Relaxed point defects in Zr5Ti7O24 (Pc)

Each is one defect in a periodic cell, named by the atoms that it adds and removes. Nearby atoms may have rearranged, and its site needn't be the most stable one. Unless it was free, the lattice is the bulk crystal's, which may come from another functional.

One interstitial Mg atom (MgO96Ti28Zr20, charge +2), loosely relaxed in r2SCAN:
145
Lattice="-10.7032 0 0.0163 -5.3497 0 -10.0206 0 -14.3918 0" pbc="T T T"
O -12.443 -7.361 -9.811
O -7.084 -7.346 -9.817
O -15.129 -7.045 -9.802
O -9.776 -7.029 -9.801
O -9.489 -11.808 -9.352
O -6.884 -2.48 -9.427
O -14.813 -11.814 -9.29
O -14.12 -4.857 -9.255
O -11.408 -9.517 -9.203
O -6.061 -9.513 -9.223
O -8.72 -4.851 -9.22
O -12.34 -2.412 -9.249
O -14.944 -2.256 -9.073
O -12.121 -11.972 -8.978
O -6.767 -11.981 -8.976
O -9.444 -2.338 -9.01
O -13.998 -9.52 -8.728
O -8.644 -9.53 -8.736
O -11.303 -4.77 -8.719
O -5.95 -4.774 -8.74
O -13.763 -0.029 -8.476
O -8.415 -0.04 -8.533
O -11.035 -14.321 -8.295
O -5.765 -14.263 -8.319
Ti -7.387 -8.322 -8.152
Ti -4.736 -6.044 -8.163
Ti -12.732 -8.327 -8.13
Ti -10.044 -6.029 -8.13
Zr -10.304 -10.711 -7.808
Zr -4.994 -10.679 -7.795
Zr -13.048 -3.861 -7.825
Zr -7.599 -3.65 -7.843
Ti -7.394 -13.139 -7.577
Ti -12.862 -12.963 -7.58
Mg -12.354 -1.168 -7.639
Ti -4.715 -1.205 -7.523
Ti -9.697 -1.147 -7.478
O -11.073 -7.345 -7.3
O -5.736 -7.346 -7.308
O -13.751 -6.977 -7.314
O -8.414 -7.001 -7.314
O -8.616 -11.902 -6.898
O -14.022 -11.829 -6.821
O -5.794 -2.495 -6.825
O -11.048 -2.36 -6.814
O -12.159 -9.506 -6.69
O -6.799 -9.513 -6.717
O -9.425 -4.802 -6.723
O -4.075 -4.814 -6.742
O -13.765 -2.19 -6.703
O -8.397 -2.208 -6.575
O -11.39 -11.989 -6.493
O -6.006 -11.961 -6.462
O -9.546 -9.599 -6.21
O -4.202 -9.553 -6.212
O -12.202 -4.818 -6.213
O -6.847 -4.816 -6.237
O -12.402 -14.177 -6.099
O -7.005 -14.091 -5.989
O -9.651 -0.057 -5.861
O -4.375 -0.115 -5.883
Ti -10.799 -8.364 -5.645
Ti -5.474 -8.351 -5.636
Ti -13.468 -6.07 -5.612
Ti -8.112 -6.036 -5.644
Zr -7.847 -10.791 -5.324
Zr -10.541 -3.682 -5.26
Zr -13.218 -10.708 -5.242
Zr -5.213 -3.757 -5.22
Ti -10.801 -13.196 -5.1
Ti -5.429 -13.196 -5.066
Zr -2.637 -1.064 -4.859
O -12.451 -7.376 -4.79
O -7.111 -7.375 -4.806
O -9.767 -7.055 -4.815
O -4.416 -7.046 -4.815
Zr -7.88 -1.069 -4.843
O -9.617 -11.953 -4.39
O -4.255 -11.922 -4.367
O -12.226 -2.652 -4.369
O -6.833 -2.681 -4.309
O -11.429 -9.567 -4.206
O -6.07 -9.563 -4.214
O -8.762 -4.866 -4.222
O -3.422 -4.875 -4.224
O -12.214 -12.09 -3.984
O -6.857 -12.088 -3.964
O -4.156 -2.356 -4.022
O -9.499 -2.322 -4.037
O -8.644 -9.654 -3.721
O -3.305 -9.606 -3.697
O -11.335 -4.89 -3.709
O -5.999 -4.937 -3.687
O -11.392 -0.071 -3.609
O -6.02 -0.086 -3.562
O -3.319 -0.017 -3.264
Ti -7.41 -8.405 -3.153
O -8.641 -0.036 -3.248
Ti -2.043 -8.369 -3.126
Ti -10.071 -6.093 -3.142
Ti -4.705 -6.124 -3.11
Zr -10.36 -10.777 -2.826
Zr -5.025 -10.772 -2.803
Zr -7.642 -3.787 -2.763
Zr -2.299 -3.74 -2.804
Ti -4.852 -1.252 -2.579
Ti -10.218 -1.219 -2.643
Ti -7.474 -13.166 -2.476
Ti -2.134 -13.158 -2.497
O -11.092 -7.401 -2.3
O -5.742 -7.416 -2.302
O -8.409 -7.068 -2.304
O -3.058 -7.048 -2.295
O -11.309 -2.525 -1.909
O -8.701 -11.972 -1.798
O -3.339 -11.957 -1.82
O -5.97 -2.531 -1.824
O -6.806 -9.554 -1.699
O -1.458 -9.537 -1.7
O -9.456 -4.905 -1.719
O -4.123 -4.893 -1.689
O -6.062 -12.067 -1.519
O -11.42 -12.037 -1.521
O -8.691 -2.461 -1.52
O -3.323 -2.432 -1.53
O -9.571 -9.622 -1.229
O -4.219 -9.618 -1.22
O -6.862 -4.845 -1.158
O -1.512 -4.828 -1.206
O -4.41 -0.363 -0.957
O -9.785 -0.338 -0.982
O -7.107 -14.294 -0.9
O -1.741 -14.278 -0.944
Ti -10.794 -8.367 -0.63
Ti -5.433 -8.363 -0.62
Ti -8.138 -6.098 -0.648
Ti -2.774 -6.047 -0.619
Zr -7.886 -10.695 -0.273
Zr -2.521 -10.719 -0.267
Zr -10.53 -3.631 -0.322
Zr -5.148 -3.644 -0.285
Ti -8.193 -1.263 -0.184
Ti -2.734 -1.264 -0.13
Zr -5.317 -13.288 0.005
Zr -10.664 -13.236 -0.003

One interstitial Mg atom (MgO96Ti28Zr20, atomic moments summing to 1.8 μB), loosely relaxed in r2SCAN:
145
Lattice="-10.7032 0 0.0163 -5.3497 0 -10.0206 0 -14.3918 0" pbc="T T T"
O -9.722 -7.033 -9.909
O -6.993 -7.373 -9.843
O -15.086 -7.016 -9.822
O -12.412 -7.299 -9.704
O -14.857 -11.851 -9.352
O -12.198 -2.38 -9.434
O -6.845 -2.39 -9.413
O -9.499 -11.784 -9.346
O -11.391 -9.554 -9.206
O -6.017 -9.543 -9.243
O -8.498 -4.827 -9.197
O -12.188 -12.028 -8.988
O -6.809 -11.992 -8.96
O -13.8 -4.957 -8.978
O -9.444 -2.34 -8.952
O -14.79 -2.376 -8.918
O -14.024 -9.614 -8.81
O -8.606 -9.517 -8.753
O -11.046 -4.738 -8.773
O -5.819 -4.696 -8.763
O -13.877 -0.089 -8.461
O -8.534 -0.043 -8.476
O -11.191 -14.278 -8.309
O -5.849 -14.275 -8.311
Ti -12.755 -8.54 -8.152
Ti -7.296 -8.35 -8.186
Ti -9.652 -6.071 -8.202
Mg -12.303 -5.991 -8.121
Ti -4.684 -5.996 -8.139
Zr -10.286 -10.694 -7.767
Zr -4.975 -10.741 -7.811
Zr -7.608 -3.54 -7.823
Zr -13.03 -3.339 -7.832
Ti -12.824 -13.166 -7.578
Ti -7.463 -13.164 -7.57
Ti -10.085 -1.158 -7.524
Ti -4.769 -1.156 -7.497
O -11.005 -7.298 -7.361
O -5.672 -7.362 -7.32
O -13.708 -7.082 -7.288
O -8.291 -7.043 -7.243
O -13.985 -11.9 -6.879
O -8.629 -11.887 -6.891
O -11.353 -2.373 -6.844
O -5.999 -2.377 -6.831
O -12.103 -9.552 -6.695
O -6.748 -9.533 -6.729
O -4.244 -4.961 -6.596
O -9.429 -4.877 -6.637
O -11.361 -11.988 -6.489
O -6.017 -11.979 -6.468
O -8.739 -2.349 -6.505
O -12.326 -4.8 -6.426
O -14.135 -2.349 -6.427
O -4.158 -9.592 -6.255
O -9.511 -9.565 -6.221
O -6.872 -4.728 -6.249
O -12.434 -14.081 -5.956
O -7.075 -14.079 -5.952
O -9.77 -0.107 -5.911
O -4.424 -0.1 -5.9
Ti -10.777 -8.269 -5.685
Ti -5.418 -8.349 -5.662
Ti -13.529 -6.047 -5.568
Ti -8.058 -5.979 -5.584
Zr -13.197 -10.768 -5.303
Zr -7.837 -10.755 -5.337
Zr -10.55 -3.663 -5.331
Zr -5.186 -3.655 -5.265
Ti -10.806 -13.174 -5.078
Ti -5.455 -13.163 -5.051
Zr -8.007 -1.154 -4.992
Zr -2.652 -1.109 -4.935
O -12.408 -7.366 -4.833
O -7.05 -7.367 -4.814
O -9.716 -7.052 -4.786
O -4.38 -7.086 -4.768
O -9.59 -11.953 -4.403
O -4.232 -11.941 -4.383
O -12.212 -2.635 -4.369
O -6.843 -2.611 -4.323
O -6.031 -9.56 -4.228
O -11.383 -9.541 -4.226
O -3.371 -4.856 -4.187
O -8.68 -4.882 -4.135
O -12.186 -12.054 -3.96
O -6.84 -12.056 -3.972
O -9.523 -2.388 -3.975
O -4.138 -2.369 -3.92
O -11.298 -4.874 -3.8
O -8.615 -9.658 -3.735
O -3.268 -9.644 -3.736
O -5.94 -4.868 -3.723
O -11.294 -14.383 -3.509
O -5.92 -14.357 -3.479
O -8.581 -0.109 -3.297
O -3.24 -0.069 -3.272
Ti -7.383 -8.387 -3.175
Ti -2.019 -8.374 -3.175
Ti -10.052 -6.062 -3.135
Ti -4.7 -6.081 -3.097
Zr -10.368 -10.761 -2.858
Zr -4.999 -10.745 -2.816
Zr -2.301 -3.699 -2.776
Zr -7.631 -3.695 -2.733
Ti -10.171 -1.2 -2.609
Ti -4.826 -1.212 -2.557
Ti -7.452 -13.208 -2.534
Ti -2.123 -13.163 -2.504
O -11.063 -7.395 -2.316
O -5.735 -7.398 -2.309
O -8.384 -7.077 -2.312
O -3.017 -7.047 -2.341
O -8.717 -12.02 -1.862
O -11.365 -2.455 -1.91
O -5.987 -2.493 -1.883
O -3.361 -11.977 -1.828
O -6.808 -9.534 -1.702
O -1.445 -9.526 -1.715
O -4.089 -4.889 -1.679
O -9.473 -4.882 -1.641
O -11.448 -12.016 -1.507
O -6.107 -12.009 -1.502
O -8.743 -2.446 -1.434
O -3.364 -2.439 -1.434
O -9.558 -9.654 -1.269
O -4.212 -9.624 -1.24
O -6.86 -4.81 -1.187
O -1.458 -4.782 -1.249
O -7.118 -14.261 -0.912
O -1.785 -14.256 -0.91
O -9.783 -0.339 -0.936
O -4.428 -0.333 -0.915
Ti -8.159 -6.079 -0.688
Ti -10.743 -8.353 -0.648
Ti -5.45 -8.352 -0.622
Ti -2.72 -6.08 -0.64
Zr -7.881 -10.807 -0.364
Zr -10.548 -3.544 -0.37
Zr -2.513 -10.707 -0.297
Zr -5.125 -3.605 -0.328
Ti -8.137 -1.184 -0.075
Ti -2.782 -1.209 -0.056
Zr -5.343 -13.216 0.005
Zr -0.025 -13.242 -0.027

One interstitial Mg atom (MgO96Ti28Zr20, charge +1, atomic moments summing to 0.9 μB), loosely relaxed in r2SCAN:
145
Lattice="-10.7032 0 0.0163 -5.3497 0 -10.0206 0 -14.3918 0" pbc="T T T"
O -9.719 -7.034 -9.904
O -6.992 -7.368 -9.842
O -15.079 -7.02 -9.827
O -12.417 -7.295 -9.708
O -14.856 -11.847 -9.351
O -12.201 -2.381 -9.434
O -6.844 -2.391 -9.414
O -9.499 -11.782 -9.348
O -11.401 -9.534 -9.201
O -6.016 -9.54 -9.241
O -8.501 -4.828 -9.2
O -12.183 -12.021 -8.985
O -6.806 -11.99 -8.958
O -13.802 -4.975 -8.996
O -9.443 -2.338 -8.952
O -14.788 -2.38 -8.918
O -14.019 -9.616 -8.801
O -8.607 -9.517 -8.755
O -11.049 -4.738 -8.771
O -5.82 -4.698 -8.767
O -13.876 -0.09 -8.465
O -8.535 -0.043 -8.474
O -11.193 -14.278 -8.312
O -5.849 -14.277 -8.314
Ti -7.301 -8.352 -8.186
Ti -9.651 -6.069 -8.2
Ti -12.767 -8.551 -8.134
Mg -12.298 -5.993 -8.117
Ti -4.696 -5.999 -8.148
Zr -4.985 -10.751 -7.808
Zr -10.284 -10.698 -7.771
Zr -7.612 -3.539 -7.825
Zr -13.033 -3.334 -7.837
Ti -12.826 -13.166 -7.58
Ti -7.465 -13.164 -7.569
Ti -10.09 -1.155 -7.526
Ti -4.773 -1.154 -7.5
O -11.006 -7.304 -7.357
O -5.671 -7.363 -7.32
O -13.702 -7.088 -7.288
O -8.289 -7.04 -7.242
O -13.989 -11.901 -6.879
O -8.631 -11.885 -6.89
O -11.357 -2.379 -6.85
O -6.002 -2.376 -6.832
O -12.113 -9.547 -6.697
O -6.754 -9.53 -6.727
O -4.239 -4.972 -6.601
O -9.429 -4.88 -6.632
O -11.363 -11.981 -6.487
O -6.021 -11.979 -6.463
O -8.747 -2.354 -6.503
O -12.332 -4.81 -6.422
O -14.134 -2.353 -6.433
O -4.162 -9.591 -6.253
O -6.868 -4.728 -6.251
O -9.516 -9.562 -6.221
O -12.433 -14.078 -5.957
O -7.074 -14.079 -5.952
O -9.771 -0.107 -5.913
O -4.425 -0.103 -5.902
Ti -5.422 -8.351 -5.663
Ti -10.769 -8.268 -5.681
Ti -13.526 -6.034 -5.56
Ti -8.053 -5.975 -5.585
Zr -13.208 -10.78 -5.299
Zr -7.841 -10.755 -5.334
Zr -10.538 -3.648 -5.332
Zr -5.187 -3.648 -5.27
Ti -10.804 -13.171 -5.08
Ti -5.455 -13.169 -5.051
Zr -8.007 -1.155 -4.997
Zr -2.651 -1.11 -4.94
O -12.413 -7.351 -4.835
O -7.051 -7.364 -4.803
O -4.375 -7.083 -4.777
O -9.718 -7.048 -4.784
O -9.592 -11.944 -4.401
O -4.234 -11.941 -4.382
O -12.209 -2.637 -4.373
O -6.839 -2.611 -4.324
O -6.037 -9.558 -4.225
O -11.386 -9.526 -4.229
O -3.359 -4.863 -4.192
O -8.677 -4.886 -4.128
O -12.186 -12.051 -3.957
O -6.844 -12.058 -3.971
O -9.517 -2.388 -3.971
O -4.133 -2.376 -3.919
O -11.293 -4.872 -3.802
O -8.617 -9.646 -3.73
O -3.273 -9.64 -3.738
O -5.933 -4.867 -3.724
O -11.286 -14.378 -3.508
O -5.913 -14.355 -3.474
O -8.576 -0.106 -3.3
O -3.234 -0.071 -3.275
Ti -7.377 -8.391 -3.17
Ti -2.026 -8.378 -3.175
Ti -10.063 -6.059 -3.141
Ti -4.702 -6.083 -3.097
Zr -10.373 -10.759 -2.854
Zr -5.001 -10.752 -2.816
Zr -2.3 -3.687 -2.773
Zr -7.628 -3.689 -2.738
Ti -10.171 -1.197 -2.61
Ti -4.825 -1.216 -2.558
Ti -7.456 -13.207 -2.538
Ti -2.127 -13.165 -2.505
O -11.061 -7.383 -2.31
O -5.737 -7.394 -2.303
O -8.394 -7.073 -2.298
O -3.016 -7.044 -2.343
O -8.719 -12.024 -1.861
O -11.364 -2.454 -1.914
O -5.982 -2.501 -1.879
O -3.363 -11.98 -1.828
O -6.805 -9.531 -1.7
O -1.443 -9.523 -1.719
O -4.089 -4.89 -1.683
O -9.468 -4.903 -1.63
O -11.451 -12.011 -1.505
O -6.113 -12.01 -1.502
O -8.742 -2.455 -1.431
O -3.361 -2.437 -1.433
O -9.557 -9.651 -1.262
O -1.457 -4.78 -1.25
O -4.206 -9.627 -1.244
O -6.862 -4.829 -1.186
O -7.12 -14.264 -0.915
O -1.784 -14.253 -0.912
O -9.782 -0.345 -0.935
O -4.427 -0.335 -0.918
Ti -8.144 -6.089 -0.691
Ti -10.748 -8.356 -0.648
Ti -5.43 -8.361 -0.624
Ti -2.716 -6.077 -0.645
Zr -7.878 -10.814 -0.367
Zr -10.552 -3.535 -0.371
Zr -2.511 -10.712 -0.296
Zr -5.113 -3.605 -0.324
Ti -8.135 -1.183 -0.079
Ti -2.78 -1.205 -0.055
Zr -5.341 -13.217 0.002
Zr -0.022 -13.241 -0.029

One interstitial Li atom (LiO192Ti56Zr40, charge +1), relaxed in r2SCAN:
289
Lattice="-10.7013 0 -10.0124 10.7052 0 -10.045 0.0019 -14.3918 -10.0287" pbc="T T T"
O -0.481 -14.295 -28.373
O -0.647 -11.954 -26.535
O -1.695 -14.066 -26.03
O 3.658 -14.077 -26.046
Ti -0.061 -8.348 -25.724
Ti -0.072 -13.177 -25.138
O 1.149 -11.947 -24.463
O -0.66 -9.546 -24.286
O -1.45 -12.056 -24.028
O 3.896 -12.06 -24.039
O 2.107 -9.642 -23.808
O -0.529 -14.369 -23.561
Ti -2.013 -8.391 -23.222
Ti 0.676 -6.087 -23.217
Zr 0.376 -10.791 -22.898
Ti -2.074 -13.195 -22.564
Ti 3.274 -13.193 -22.578
O -0.351 -7.395 -22.389
O 2.329 -7.053 -22.381
O -3.301 -11.978 -21.894
O 2.055 -11.977 -21.908
O -1.425 -9.538 -21.77
O 3.924 -9.531 -21.778
O 1.262 -4.893 -21.78
O -0.679 -12.052 -21.573
O -6.037 -12.034 -21.57
O 4.669 -12.04 -21.586
O -4.187 -9.626 -21.31
O 1.168 -9.624 -21.319
O -1.478 -4.825 -21.277
O -7.093 -14.273 -20.956
O -1.732 -14.284 -20.967
O 3.633 -14.28 -20.984
O 8.967 -14.277 -20.986
Ti -5.408 -8.367 -20.707
Ti -0.047 -8.364 -20.718
Ti 5.294 -8.359 -20.728
Ti -2.74 -6.058 -20.701
Ti 2.601 -6.051 -20.712
Zr -2.494 -10.721 -20.358
Zr 2.866 -10.733 -20.36
Zr 0.216 -3.616 -20.395
Zr 5.407 -13.253 -20.067
Zr 0.044 -13.28 -20.045
Zr -5.316 -13.246 -20.047
O -1.695 -7.347 -19.873
O 3.651 -7.339 -19.879
O -4.387 -7.037 -19.875
O 0.963 -7.031 -19.878
O -1.518 -2.45 -19.46
O -4.119 -11.801 -19.372
O 1.227 -11.801 -19.407
O 6.578 -11.78 -19.41
O -6.026 -9.519 -19.264
O -0.664 -9.516 -19.27
O 4.682 -9.513 -19.278
O -3.33 -4.855 -19.272
O 2.015 -4.849 -19.272
O -6.787 -12 -19.004
O -1.413 -11.986 -19.019
O 3.933 -11.999 -19.022
O 9.271 -12.004 -19.029
O 1.217 -2.333 -19.027
O -3.255 -9.532 -18.795
O 2.099 -9.536 -18.801
O 7.449 -9.517 -18.8
O -0.563 -4.752 -18.79
O 4.778 -4.754 -18.793
O 4.883 -14.293 -18.362
O -5.814 -14.282 -18.339
O -0.435 -14.338 -18.338
Ti -7.356 -8.317 -18.194
Ti -1.999 -8.325 -18.204
Ti 3.35 -8.32 -18.216
Ti -4.682 -6.023 -18.207
Ti 0.658 -6.013 -18.215
Ti 5.999 -6.013 -18.224
Zr 0.412 -10.7 -17.854
Zr 5.755 -10.694 -17.853
Zr -2.285 -3.61 -17.888
Zr 3.057 -3.616 -17.888
Zr -10.304 -10.703 -17.824
Zr -4.966 -10.688 -17.829
Ti -7.448 -13.176 -17.622
Ti 3.276 -13.16 -17.638
Ti 8.602 -13.174 -17.645
Ti -2.118 -13.055 -17.63
Ti 0.621 -1.196 -17.552
O -5.697 -7.34 -17.358
O -0.344 -7.343 -17.361
O 5.007 -7.335 -17.367
O -3.024 -7.01 -17.374
O 2.322 -7.011 -17.379
O 7.68 -6.98 -17.384
O 7.44 -11.891 -16.951
O -8.616 -11.897 -16.929
O -3.285 -11.862 -16.901
O 2.093 -11.894 -16.947
O -0.594 -2.42 -16.886
O 4.819 -2.445 -16.873
O -6.766 -9.504 -16.756
O -1.417 -9.51 -16.759
O 3.937 -9.503 -16.769
O 9.29 -9.497 -16.776
O -4.088 -4.863 -16.759
O 1.255 -4.86 -16.761
O 6.643 -4.801 -16.788
O -3.317 -2.342 -16.566
O 2.034 -2.335 -16.574
O -6 -11.956 -16.497
O -0.661 -11.976 -16.526
O 4.708 -11.955 -16.52
O -9.508 -9.579 -16.255
O -4.165 -9.567 -16.258
O 1.189 -9.587 -16.27
O 6.544 -9.575 -16.275
O -6.841 -4.783 -16.291
O -1.502 -4.776 -16.301
O 3.847 -4.794 -16.306
O -1.693 -14.138 -16.093
O 3.674 -14.067 -16.021
O -4.392 -0.113 -15.947
O 0.955 -0.117 -15.942
Ti 5.273 -8.352 -15.704
Ti -5.429 -8.334 -15.685
Ti -0.074 -8.349 -15.702
Ti 7.969 -6.052 -15.696
Ti -8.075 -6.021 -15.69
Ti -2.724 -6.031 -15.707
Ti 2.612 -6.045 -15.71
Zr -7.815 -10.779 -15.366
Zr 2.888 -10.779 -15.384
Zr 8.245 -10.777 -15.392
Zr -2.473 -10.738 -15.337
Zr -5.149 -3.677 -15.329
Zr 0.193 -3.672 -15.333
Zr 5.502 -3.728 -15.295
Ti -5.426 -13.178 -15.102
Ti -0.082 -13.189 -15.126
Ti 5.285 -13.177 -15.126
Zr -2.622 -1.136 -15.027
Zr 2.731 -1.131 -15.019
O -7.069 -7.358 -14.853
O -1.714 -7.367 -14.86
O 3.631 -7.372 -14.87
O 8.988 -7.368 -14.875
O 0.974 -7.063 -14.861
O -4.375 -7.049 -14.859
O 6.323 -7.048 -14.877
O -9.728 -7.048 -14.849
O 1.129 -11.957 -14.44
O -4.213 -11.935 -14.414
O 6.5 -11.946 -14.442
O -6.8 -2.622 -14.379
O -1.449 -2.611 -14.375
O 3.874 -2.642 -14.393
O -0.678 -9.557 -14.262
O -6.021 -9.543 -14.25
O 4.684 -9.549 -14.266
O -8.71 -4.866 -14.25
O -3.349 -4.875 -14.262
O 1.991 -4.881 -14.267
O 7.324 -4.871 -14.278
O 6.57 -2.364 -14.07
O -1.471 -12.077 -14.02
O 3.897 -12.061 -14.015
O -4.111 -2.385 -14.004
O 1.233 -2.388 -14.001
O 2.101 -9.65 -13.78
O -3.255 -9.625 -13.755
O 7.459 -9.643 -13.786
O -5.937 -4.873 -13.774
O -0.584 -4.872 -13.777
O 4.744 -4.906 -13.766
O 10.116 -4.876 -13.786
O -5.914 -0.001 -13.555
O 4.796 -0.001 -13.557
O -3.193 -0.082 -13.34
O 2.158 -0.088 -13.337
Ti -7.375 -8.381 -13.191
Ti -2.012 -8.37 -13.19
Ti 3.323 -8.386 -13.204
Ti -4.685 -6.078 -13.19
Ti 0.672 -6.083 -13.196
Ti 6.028 -6.103 -13.185
Zr -4.987 -10.774 -12.857
Zr 0.377 -10.782 -12.873
Zr 5.726 -10.782 -12.884
Zr -7.63 -3.701 -12.816
Zr -2.274 -3.712 -12.832
Zr 3.06 -3.718 -12.824
Zr 8.428 -3.72 -12.838
Ti -4.798 -1.221 -12.632
Ti 0.56 -1.222 -12.622
Ti 5.897 -1.227 -12.634
Ti -2.084 -13.175 -12.525
Ti 3.27 -13.181 -12.539
O -5.705 -7.39 -12.353
O -0.356 -7.389 -12.358
O 4.996 -7.403 -12.369
O 2.327 -7.054 -12.353
O 7.682 -7.059 -12.365
O -3.023 -7.052 -12.344
O 10.107 -2.514 -11.96
O -3.302 -11.968 -11.857
O 2.048 -11.968 -11.879
O -5.951 -2.495 -11.919
O -0.598 -2.497 -11.892
O 4.76 -2.524 -11.947
O -4.091 -4.892 -11.751
O 6.619 -4.897 -11.766
O -1.427 -9.533 -11.741
O 3.918 -9.531 -11.749
O 1.258 -4.891 -11.748
O -0.677 -12.05 -11.562
O -8.687 -2.435 -11.497
O -3.331 -2.442 -11.521
O 2.031 -2.442 -11.51
O 7.38 -2.44 -11.535
O -4.189 -9.614 -11.274
O 1.162 -9.617 -11.292
O -6.841 -4.816 -11.245
O -1.487 -4.813 -11.241
O 3.868 -4.826 -11.249
O 6.305 -0.351 -10.994
O -9.756 -0.336 -10.98
O -4.392 -0.306 -11.012
O 0.981 -0.334 -10.993
Ti -0.055 -8.363 -10.686
Ti -2.754 -6.056 -10.689
Ti 2.606 -6.058 -10.682
Zr -5.155 -3.621 -10.362
Zr 0.223 -3.623 -10.363
Zr 5.575 -3.624 -10.376
Zr -2.49 -10.713 -10.305
Zr 2.859 -10.722 -10.323
Ti -8.115 -1.224 -10.088
Ti -2.793 -1.239 -10.147
Ti 2.626 -1.237 -10.126
Ti 7.95 -1.23 -10.12
Zr 0.038 -13.258 -10.02
O 3.653 -7.345 -9.85
O -1.706 -7.337 -9.843
O -4.398 -7.024 -9.835
O 0.959 -7.032 -9.843
O 1.215 -11.783 -9.379
O -6.902 -2.451 -9.403
O 3.856 -2.451 -9.439
O -3.363 -4.841 -9.258
O -1.588 -2.409 -9.322
O -0.677 -9.514 -9.241
O 2.02 -4.857 -9.247
O -4.219 -2.276 -9.061
O 1.263 -2.347 -9.016
O 6.595 -2.345 -9.01
O 2.092 -9.525 -8.772
O -0.566 -4.754 -8.76
O 4.797 -4.757 -8.771
O -8.533 -0.033 -8.508
O -3.112 -0.037 -8.497
O 2.212 -0.038 -8.536
O 7.53 -0.037 -8.537
Ti -1.999 -8.309 -8.171
Ti 0.678 -6.017 -8.176
Zr 3.094 -3.625 -7.871
Zr -2.293 -3.75 -7.839
Li -1.741 -1.155 -7.632
Ti -4.722 -1.199 -7.518
Ti 0.801 -1.188 -7.516
Ti 5.98 -1.2 -7.542
O -0.342 -7.334 -7.334
O 2.323 -6.998 -7.346
O -0.478 -2.402 -6.871
O 4.791 -2.443 -6.884
O 1.273 -4.83 -6.739
O -3.131 -2.187 -6.696
O 2.146 -2.284 -6.565
O -1.481 -4.803 -6.248
O -4.395 -0.112 -5.89
O 1.003 -0.088 -5.902
Zr 0.19 -3.678 -5.288
Zr 2.765 -1.101 -4.953
Zr -2.623 -1.095 -4.922
O -1.486 -2.639 -4.381
O 1.241 -2.367 -3.997
O -0.592 -0.031 -3.565
O -3.226 -0.058 -3.27
O 2.136 -0.065 -3.289
Ti 0.546 -1.223 -2.601
